Relaxed structures: amorphous Ta78Ni22

A learned potential made each cell by melting and quenching, and DFT then relaxed it at 0 K.

A cell of the glass, with its volume free (22 Ni and 78 Ta atoms), relaxed in r2SCAN:
100
Lattice="11.8665 0 0 0 11.8665 0 0 0 11.8665" pbc="T T T"
Ta 10.991 7.719 0.026
Ta 3.758 8.751 0.068
Ta 5.533 1.517 0.391
Ta 2.565 4.35 0.432
Ta 0.928 9.771 0.359
Ta 9.853 2.786 0.514
Ta 7.611 4.75 0.604
Ni 7.914 0.488 0.838
Ta 6.43 10.242 0.815
Ni 1.646 7.109 0.882
Ta 3.418 11.341 1.008
Ta 11.603 4.995 1.289
Ni 4.003 6.344 1.33
Ni 9.384 6.3 1.432
Ni 0.794 2.462 1.536
Ta 10.228 0.239 1.718
Ta 6.428 7.098 1.748
Ta 5.136 3.896 2.018
Ta 8.834 8.54 2.024
Ta 3.178 1.945 2.359
Ni 2.042 9.426 2.448
Ni 11.168 9.782 2.372
Ta 7.748 2.439 2.516
Ni 9.382 4.351 2.627
Ta 4.639 9.185 2.777
Ta 0.972 11.788 2.79
Ta 5.583 0.556 2.933
Ta 1.994 4.837 2.99
Ta 0.032 7.271 3.043
Ni 2.708 7.34 3.109
Ta 7.966 10.987 3.235
Ta 10.818 2.484 3.273
Ni 7.102 5.099 3.387
Ni 3.162 11.196 3.904
Ta 4.796 6.167 3.962
Ta 9.203 6.395 4.222
Ta 6.984 8.216 4.305
Ta 9.935 9.029 4.437
Ta 1.276 2.011 4.485
Ni 3.524 3.738 4.498
Ta 5.887 3.119 4.707
Ta 10.628 11.775 4.742
Ta 11.62 4.78 4.778
Ta 0.994 9.51 4.781
Ni 3.423 8.888 4.934
Ta 8.74 3.76 4.996
Ta 5.606 10.722 5.037
Ta 7.984 1.158 5.171
Ta 2.153 6.558 5.331
Ta 3.794 1.217 5.42
Ta 11.467 7.156 6.095
Ni 4.109 5.309 6.191
Ta 6.844 5.646 6.161
Ta 8.18 10.503 6.177
Ta 11.059 2.488 6.31
Ta 4.923 7.878 6.543
Ta 2.093 3.327 6.606
Ta 1.103 11.842 6.594
Ta 8.717 7.875 6.671
Ni 5.799 0.925 6.818
Ta 10.873 9.732 6.931
Ni 4.653 3.149 7.009
Ta 3.623 10.674 7.042
Ta 7.402 3.016 7.339
Ta 9.465 5.3 7.308
Ta 10.081 0.348 7.621
Ta 1.58 8.871 7.555
Ta 6.154 10.539 8.05
Ta 2.267 6.358 8.132
Ni 3.215 1.196 8.166
Ta 0.112 4.635 8.168
Ni 7.776 0.725 8.356
Ta 4.92 5.501 8.52
Ta 6.92 7.561 8.583
Ta 0.673 1.569 8.826
Ta 9.817 2.952 8.913
Ta 10.842 7.537 8.928
Ta 8.789 9.955 9.038
Ta 4.126 8.534 9.105
Ta 5.346 2.075 9.187
Ta 2.68 3.853 9.349
Ta 7.394 4.911 9.479
Ta 11.598 10.418 9.566
Ta 2.295 10.981 9.726
Ni 1.547 8.322 10.164
Ni 6.423 9.298 10.387
Ta 4.775 11.269 10.383
Ta 9.854 0.674 10.465
Ni 7.25 11.641 10.518
Ta 10.01 5.235 10.589
Ta 0.862 5.944 10.583
Ni 3.319 6.337 10.628
Ta 7.662 2.384 10.67
Ta 0.255 3.253 10.889
Ta 2.952 1.677 10.998
Ta 5.706 6.861 10.979
Ta 5.092 4.178 11.108
Ta 8.322 7.574 11.184
Ta 0.521 0.555 11.735
Ta 9.471 10.183 11.747

A cell of the glass, with its volume free (22 Ni and 78 Ta atoms), relaxed in r2SCAN:
100
Lattice="11.8807 0 0 0 11.8807 0 0 0 11.8807" pbc="T T T"
Ta 2.046 8.092 0.164
Ta 4.595 9.665 0.249
Ta 11.494 10.472 0.197
Ta 10.722 7.823 0.26
Ni 11.1 2.965 0.573
Ta 4.299 0.305 0.795
Ta 1.155 1.124 0.963
Ni 0.803 5.953 0.961
Ta 3.783 2.844 1.147
Ta 9.541 0.527 1.181
Ta 6.978 1.893 1.224
Ta 3.308 5.462 1.327
Ni 6.652 8.694 1.281
Ta 8.173 6.714 1.628
Ta 2.216 10.455 1.709
Ta 8.977 3.807 1.79
Ta 7.122 11.033 2.102
Ni 5.694 6.49 2.217
Ta 1.03 3.65 2.445
Ta 10.822 6.058 2.453
Ta 9.681 9.445 2.517
Ta 6.007 4.144 2.607
Ta 3.521 8.008 2.692
Ta 0.494 8.519 2.691
Ni 10.785 2.021 2.885
Ta 4.674 10.627 3.169
Ta 11.808 11.577 3.159
Ni 1.728 5.963 3.259
Ta 2.668 0.918 3.365
Ta 5.442 1.49 3.559
Ni 3.512 3.774 3.573
Ta 8.203 2.399 3.83
Ta 6.489 8.273 3.785
Ta 8.022 5.489 4.195
Ta 8.822 11.437 4.24
Ni 0.741 2.239 4.45
Ta 10.665 4.216 4.379
Ta 4.634 5.882 4.526
Ni 10.434 7.367 4.456
Ta 2.228 9.943 4.53
Ni 4.578 8.921 5.076
Ni 6.565 10.643 5.096
Ta 0.848 7.269 5.239
Ta 11.175 10.064 5.239
Ta 5.876 3.551 5.487
Ni 2.247 5.164 5.46
Ta 8.558 8.509 5.467
Ta 10.518 1.255 5.602
Ta 4.315 0.192 5.685
Ta 2.935 2.707 5.705
Ta 1.383 0.234 6.024
Ta 7.32 1.27 6.186
Ta 8.753 3.662 6.448
Ta 0.131 3.617 6.56
Ta 6.783 6.099 6.592
Ta 10.041 5.985 6.677
Ta 3.514 7.427 6.667
Ni 3.818 10.126 7.062
Ta 6.034 8.995 7.222
Ta 8.759 10.859 7.22
Ta 10.817 8.543 7.326
Ta 1.524 9.357 7.256
Ta 3.982 4.802 7.422
Ni 5.986 11.413 7.419
Ta 0.977 6.271 7.806
Ta 4.378 1.894 8.042
Ta 8.24 7.941 8.25
Ta 0.977 1.788 8.334
Ta 9.831 1.759 8.269
Ta 6.483 3.561 8.44
Ni 2.547 11.701 8.352
Ta 11.441 11.133 8.515
Ni 2.077 3.868 8.816
Ta 7.301 0.862 8.991
Ta 8.442 5.093 9.101
Ta 5.709 6.466 9.094
Ta 11.151 4.075 9.19
Ta 10.449 6.837 9.419
Ta 3.663 8.762 9.403
Ni 7.562 10.307 9.355
Ta 4.854 11.26 9.642
Ta 0.63 8.698 9.755
Ni 9.896 9.357 9.779
Ta 2.805 6.307 9.926
Ni 6.087 8.856 10.235
Ta 4.213 4.176 10.323
Ni 9.396 11.741 10.258
Ta 2.795 1.578 10.513
Ta 11.428 1.271 10.65
Ni 0.491 6.108 10.597
Ta 5.589 1.984 10.727
Ta 2.069 10.866 10.693
Ta 8.721 2.586 10.855
Ta 7.925 7.23 10.915
Ta 1.422 3.848 11.431
Ni 6.856 11.699 11.409
Ta 6.782 4.641 11.647
Ta 9.931 5.158 11.623
Ta 4.986 7.014 11.736
Ta 8.535 9.866 11.79

A cell of the glass, with its volume free (22 Ni and 78 Ta atoms), relaxed in r2SCAN:
100
Lattice="11.8794 0 0 0 11.8794 0 0 0 11.8794" pbc="T T T"
Ta 9.548 7.341 0.125
Ta 7.62 9.492 0.167
Ta 9.599 2.696 0.547
Ta 4.951 3.988 1.042
Ta 11.165 5.229 1.056
Ta 3.505 10.961 1.156
Ta 0.643 10.825 1.35
Ta 8.31 5.038 1.475
Ni 0.14 2.942 1.575
Ta 0.215 7.837 1.601
Ni 2.036 1.455 1.659
Ta 4.837 8.445 1.673
Ta 8.163 0.48 1.894
Ta 2.672 6.249 1.992
Ta 9.687 9.761 2.069
Ta 4.995 1.201 2.297
Ta 7.669 7.645 2.304
Ni 3.012 3.566 2.63
Ta 10.933 0.679 2.83
Ta 5.345 5.939 2.814
Ta 7.329 2.953 2.863
Ta 2.358 9.081 2.886
Ta 6.781 10.315 2.896
Ni 0.766 4.967 3.045
Ta 10.104 3.667 3.417
Ta 10.204 6.73 3.354
Ta 2.028 11.871 3.706
Ta 0.981 2.645 3.952
Ta 11.603 9.75 3.958
Ta 5.134 3.478 4.211
Ni 6.061 8.166 4.166
Ta 4.317 10.489 4.201
Ta 1.113 7.124 4.315
Ta 7.655 5.711 4.434
Ta 6.324 0.88 4.667
Ni 9.018 1.688 4.681
Ni 3.662 1.62 4.768
Ta 8.594 8.508 4.813
Ta 9.056 11.176 4.79
Ta 3.821 7.593 4.89
Ta 2.961 4.833 5.124
Ta 0.007 0.345 5.585
Ni 9.818 5.148 5.588
Ta 0.325 4.839 5.716
Ni 5.54 5.371 5.673
Ta 1.83 9.659 5.764
Ta 6.422 10.231 5.902
Ta 7.695 3.383 5.967
Ta 11.097 7.95 6.166
Ta 10.699 2.655 6.377
Ta 2 2.503 6.534
Ta 6.399 7.731 6.841
Ta 4.214 0.095 6.911
Ni 11.334 10.252 6.927
Ta 5 2.898 7.145
Ta 1.681 6.959 7.137
Ta 7.355 0.67 7.199
Ni 4.154 6.399 7.22
Ta 8.86 6.638 7.235
Ni 9.845 0.437 7.294
Ta 3.964 9.082 7.518
Ta 8.764 9.651 7.51
Ni 9.438 4.127 7.819
Ni 1.79 11.4 7.766
Ni 11.196 5.851 7.857
Ni 0.279 1.294 8.127
Ta 6.639 5.233 8.094
Ta 2.86 4.76 8.495
Ta 0.342 3.795 8.739
Ta 6.25 10.287 8.831
Ta 7.595 2.883 8.925
Ta 1.298 9.202 8.86
Ta 2.748 1.913 9.084
Ta 10.618 7.942 9.064
Ta 11.016 11.169 9.183
Ni 5.208 6.721 9.327
Ni 2.941 7.443 9.318
Ta 5.494 1.119 9.383
Ta 7.706 7.645 9.531
Ta 10.173 2.067 9.573
Ta 3.57 11.016 9.802
Ta 8.144 0.213 10.028
Ta 4.944 3.826 10.094
Ta 9.575 5.283 10.074
Ni 9.096 9.718 10.119
Ta 0.732 6.419 10.523
Ta 5 8.8 10.732
Ni 1.318 11.158 10.69
Ni 7.39 4.524 10.907
Ni 11.5 3.809 11.065
Ta 11.427 9.28 11.235
Ta 3.726 6.177 11.32
Ta 0.583 1.488 11.358
Ta 2.141 3.931 11.373
Ta 3.797 1.583 11.663
Ta 6.814 2.24 11.792
Ta 2.344 8.717 11.783
Ta 5.853 11.415 11.808
Ta 6.449 6.582 11.863
Ta 10.175 11.835 11.859

A cell of the glass, with its volume free (22 Ni and 78 Ta atoms), relaxed in r2SCAN:
100
Lattice="11.8777 0 0 0 11.8777 0 0 0 11.8777" pbc="T T T"
Ta 11.487 0.672 0.236
Ta 6.178 10.902 0.161
Ta 1.4 8.207 0.301
Ni 8.808 11.625 0.305
Ni 2.813 3.748 0.358
Ta 8.729 6.903 0.522
Ta 0.288 3.496 1.001
Ta 11.367 6.488 1.016
Ta 5.791 8.388 1.028
Ta 10.771 9.517 0.964
Ta 9.406 2.313 1.142
Ni 1.998 5.975 1.548
Ni 2.101 1.711 1.65
Ta 6.946 4.059 1.728
Ta 1.55 10.819 1.687
Ta 4.502 5.711 1.771
Ta 4.724 2.493 2.103
Ta 8.259 9.527 2.066
Ta 4.205 11.507 2.106
Ta 9.545 4.743 2.249
Ta 3.314 8.47 2.219
Ta 7.149 0.619 2.389
Ta 9.989 0.065 2.729
Ni 0.272 1.122 2.898
Ta 7.102 6.791 2.933
Ta 2.505 3.77 3.081
Ta 0.715 8.116 3.141
Ta 0.21 5.218 3.357
Ta 6.007 9.871 3.437
Ni 11.031 2.991 3.482
Ta 9.822 7.159 3.491
Ni 10.052 9.664 3.913
Ta 8.522 2.408 4.028
Ni 4.983 7.622 3.961
Ta 5.349 4.444 4.1
Ta 0.34 10.697 4.15
Ta 2.385 0.962 4.249
Ni 7.947 4.986 4.363
Ta 2.817 6.368 4.394
Ta 5.42 0.704 4.501
Ta 3.323 10.047 4.587
Ta 8.155 11.487 4.879
Ni 3.932 2.696 5.168
Ta 8.073 8.7 5.429
Ni 0.21 6.316 5.454
Ta 11.556 1.45 5.551
Ta 1.239 4.037 5.744
Ta 10.12 4.079 5.696
Ni 1.621 8.567 5.705
Ta 11.014 8.27 5.893
Ta 5.988 6.426 5.952
Ta 5.736 9.949 6.201
Ta 7.073 3.444 6.28
Ni 3.971 7.696 6.296
Ta 8.633 6.271 6.564
Ta 10.399 10.797 6.552
Ta 1.473 11.134 6.56
Ta 3.893 4.674 6.743
Ta 4.116 0.194 6.784
Ni 6.671 0.739 6.797
Ta 9.231 1.549 7.236
Ta 2.099 2.014 7.292
Ta 1.873 6.718 7.335
Ni 5.003 2.444 7.4
Ta 7.952 10.683 7.783
Ta 3.36 9.316 7.955
Ta 11.515 3.229 8.089
Ta 11.163 6.05 8.085
Ta 6.592 7.969 8.16
Ta 9.435 8.431 8.243
Ta 8.983 4.155 8.395
Ni 1.823 4.473 8.426
Ta 0.35 9.241 8.357
Ta 11.752 0.508 8.549
Ta 6.327 5.01 8.563
Ta 6.961 2.266 9.001
Ta 4.104 6.413 9.108
Ta 5.544 10.615 9.073
Ta 2.724 11.858 9.158
Ta 3.686 3.14 9.315
Ni 8.636 6.434 9.603
Ni 2.001 7.939 9.754
Ni 5.169 0.965 9.934
Ta 10.029 10.744 9.94
Ni 7.65 11.87 10.014
Ta 9.698 1.891 10.177
Ni 5.17 8.525 10.286
Ta 1.164 2.339 10.393
Ta 10.971 7.802 10.485
Ta 1.467 5.499 10.688
Ta 7.927 9.079 10.679
Ta 10.647 4.714 10.823
Ta 0.843 10.557 10.758
Ta 8.007 4.136 11.069
Ta 6.371 6.447 11.062
Ta 5.147 3.993 11.345
Ta 3.522 9.941 11.447
Ni 3.668 7.041 11.644
Ta 3.473 1.095 11.68
Ta 6.861 1.7 11.809

A cell of the glass, with its volume free (22 Ni and 78 Ta atoms), relaxed in r2SCAN:
100
Lattice="11.8881 0 0 0 11.8881 0 0 0 11.8881" pbc="T T T"
Ta 9.366 4.581 0.039
Ni 11.682 5.084 0.017
Ta 4.432 4.141 0.316
Ta 2.638 1.916 0.466
Ni 10.551 7.326 0.521
Ta 6.269 9.57 0.561
Ni 8.139 7.835 0.796
Ta 9.225 10.143 0.813
Ta 3.057 8.96 0.924
Ta 0.184 9.485 0.928
Ta 9.092 1.442 0.997
Ta 5.384 1.06 1.3
Ta 1.722 4.493 1.446
Ni 1.104 7.123 1.444
Ta 11.722 0.361 1.597
Ni 10.986 3.227 1.788
Ni 6.282 4.785 1.904
Ni 8.63 3.706 2.19
Ni 10.863 5.613 2.212
Ta 3.63 6.248 2.394
Ta 8.403 6.107 2.516
Ta 2.69 11.851 2.46
Ta 3.925 2.998 2.848
Ta 6.088 7.623 2.814
Ta 4.729 10.105 2.789
Ta 7.475 11.568 2.801
Ta 10.42 8.161 2.875
Ni 7.99 9.113 3.038
Ta 1.12 2.296 3.099
Ta 6.913 2.504 3.271
Ta 10.189 10.959 3.379
Ta 1.467 9.316 3.501
Ta 10.003 1.845 3.703
Ta 0.854 6.588 3.798
Ni 11.65 4.226 3.945
Ta 5.139 0.738 4.325
Ta 5.637 5.195 4.265
Ta 2.409 4.515 4.619
Ni 10.331 6.193 4.574
Ta 3.742 7.902 4.649
Ta 0.526 11.722 4.652
Ta 8.85 4.265 4.813
Ni 2.654 1.624 4.906
Ta 8.076 7.275 5.212
Ta 6.117 9.795 5.152
Ta 3.425 10.805 5.324
Ta 8.038 0.819 5.442
Ni 4.385 3.207 5.425
Ta 8.843 10.093 5.505
Ta 11.076 8.339 5.596
Ta 0.003 2.56 5.804
Ni 6.574 2.604 5.913
Ni 5.835 7.288 5.929
Ni 1.887 7.075 6.147
Ni 10.365 0.672 6.239
Ta 0.27 5.233 6.468
Ta 4.12 5.613 6.672
Ta 1.634 9.4 6.742
Ni 3.983 1.237 6.923
Ta 6.869 4.777 6.861
Ta 1.594 0.509 6.989
Ta 6.03 11.825 7.126
Ta 9.334 2.939 7.262
Ta 9.524 5.918 7.266
Ta 2.386 3.394 7.385
Ta 4.197 8.559 7.404
Ta 11.095 10.585 7.379
Ni 6.726 9.408 7.621
Ni 4.917 3.172 7.759
Ta 9.146 8.666 7.862
Ta 11.744 7.552 8.238
Ta 8.716 11.751 8.322
Ta 6.855 6.999 8.503
Ta 3.58 10.991 8.497
Ta 7 2.135 8.605
Ta 11.602 1.701 8.683
Ta 2.488 6.417 8.72
Ni 0.885 10.958 9.013
Ta 11.141 4.564 9.217
Ta 8.066 4.645 9.42
Ta 2.302 1.452 9.504
Ta 5.072 4.906 9.493
Ni 6.008 10.983 9.466
Ta 2.193 9.003 9.915
Ta 9.283 2.286 10.12
Ta 9.451 6.928 10.148
Ta 5.01 8.615 10.062
Ta 4.83 1.854 10.232
Ta 7.864 9.306 10.232
Ta 10.932 9.293 10.203
Ta 2.076 4.131 10.366
Ta 0.643 6.977 10.848
Ta 10.434 11.804 10.763
Ta 7.363 0.166 11.151
Ta 3.434 6.568 11.392
Ta 1.37 11.47 11.362
Ta 11.78 2.495 11.477
Ta 6.589 6.361 11.465
Ta 4.136 11.217 11.46
Ta 6.962 3.147 11.661

A cell of the glass, with its volume free (22 Ni and 78 Ta atoms), relaxed in r2SCAN:
100
Lattice="11.8777 0 0 0 11.8777 0 0 0 11.8777" pbc="T T T"
Ta 8.045 2.823 0.306
Ni 1.52 6.698 0.269
Ta 5.618 9.588 0.286
Ta 5.115 2.63 0.5
Ta 1.963 3.955 0.473
Ta 4.339 5.729 0.476
Ta 8.581 9.552 0.557
Ta 9.201 5.329 0.705
Ni 11.021 10.315 0.776
Ta 1.351 8.931 1.085
Ni 3.843 8.023 1.247
Ni 1.688 11.454 1.248
Ta 9.399 0.377 1.394
Ta 10.654 7.561 1.364
Ta 4.387 11.776 1.517
Ta 7.259 7.331 1.585
Ni 2.714 1.877 1.766
Ta 0.081 1.603 2.119
Ta 11.688 4.931 2.14
Ta 6.808 4.617 2.417
Ta 9.44 3.101 2.515
Ta 4 3.984 2.666
Ta 2.134 6.264 2.674
Ni 5.474 9.04 2.742
Ta 6.846 1.752 2.755
Ta 7.164 10.819 2.813
Ta 11.798 10.739 3.095
Ta 3 9.308 3.27
Ta 9.407 9.315 3.278
Ni 4.437 1.69 3.463
Ta 4.834 6.564 3.529
Ta 9.371 5.903 3.563
Ta 2.187 0.258 3.662
Ta 1.597 3.346 3.777
Ta 0.111 8.04 3.877
Ni 7.304 8.051 4.091
Ta 9.422 0.522 4.278
Ta 4.818 11.285 4.368
Ta 10.94 3.024 4.662
Ta 8.109 3.406 4.998
Ni 3.005 4.907 5.025
Ta 5.397 3.811 5.108
Ta 0.06 5.537 5.127
Ta 2.512 7.304 5.279
Ta 4.997 8.722 5.372
Ta 7.031 6.137 5.511
Ta 6.84 0.959 5.631
Ta 3.278 1.796 5.635
Ta 10.837 10.145 5.57
Ta 9.554 7.677 5.809
Ta 2.191 10.227 5.827
Ta 7.739 10.187 5.776
Ta 0.376 0.73 5.943
Ni 9.545 5.072 6.107
Ni 4.733 6.26 6.423
Ni 0.355 8.095 6.499
Ni 0.915 3.328 6.694
Ta 4.839 10.915 7.131
Ta 9.614 0.116 7.213
Ta 10.287 2.835 7.376
Ta 3.393 4.233 7.436
Ta 5.154 1.873 7.636
Ni 7.921 2.123 7.691
Ta 6.54 4.312 7.731
Ta 1.253 6.078 7.663
Ta 3.351 8.236 7.762
Ta 6.539 8.376 7.889
Ni 11.014 5.026 7.98
Ta 8.531 6.233 8.063
Ta 9.193 9.198 8.081
Ta 0.08 10.061 8.076
Ta 2.498 1.523 8.245
Ni 10.883 7.35 8.486
Ta 7.175 11.54 8.643
Ta 2.676 10.748 8.831
Ta 11.832 0.93 8.991
Ta 5.031 6.263 9.137
Ta 0.948 3.594 9.416
Ni 1.256 8.002 9.412
Ni 5.024 9.696 9.556
Ta 9.223 4.258 9.803
Ta 6.68 2.41 9.909
Ta 9.304 1.517 9.95
Ta 4.063 3.456 9.987
Ta 2.494 5.733 10.027
Ta 4.701 0.391 10.191
Ni 7.339 9.675 10.223
Ta 9.742 10.873 10.161
Ta 8.637 7.353 10.567
Ta 3.352 8.244 10.641
Ta 11.119 8.537 10.677
Ta 11.516 5.742 10.804
Ni 6.141 7.631 10.841
Ta 0.823 10.686 10.76
Ta 6.75 5.058 11.106
Ta 2.139 1.352 11.193
Ni 3.274 10.546 11.485
Ni 11.342 0.633 11.631
Ta 11.065 3.082 11.763
Ta 6.987 0.2 11.867
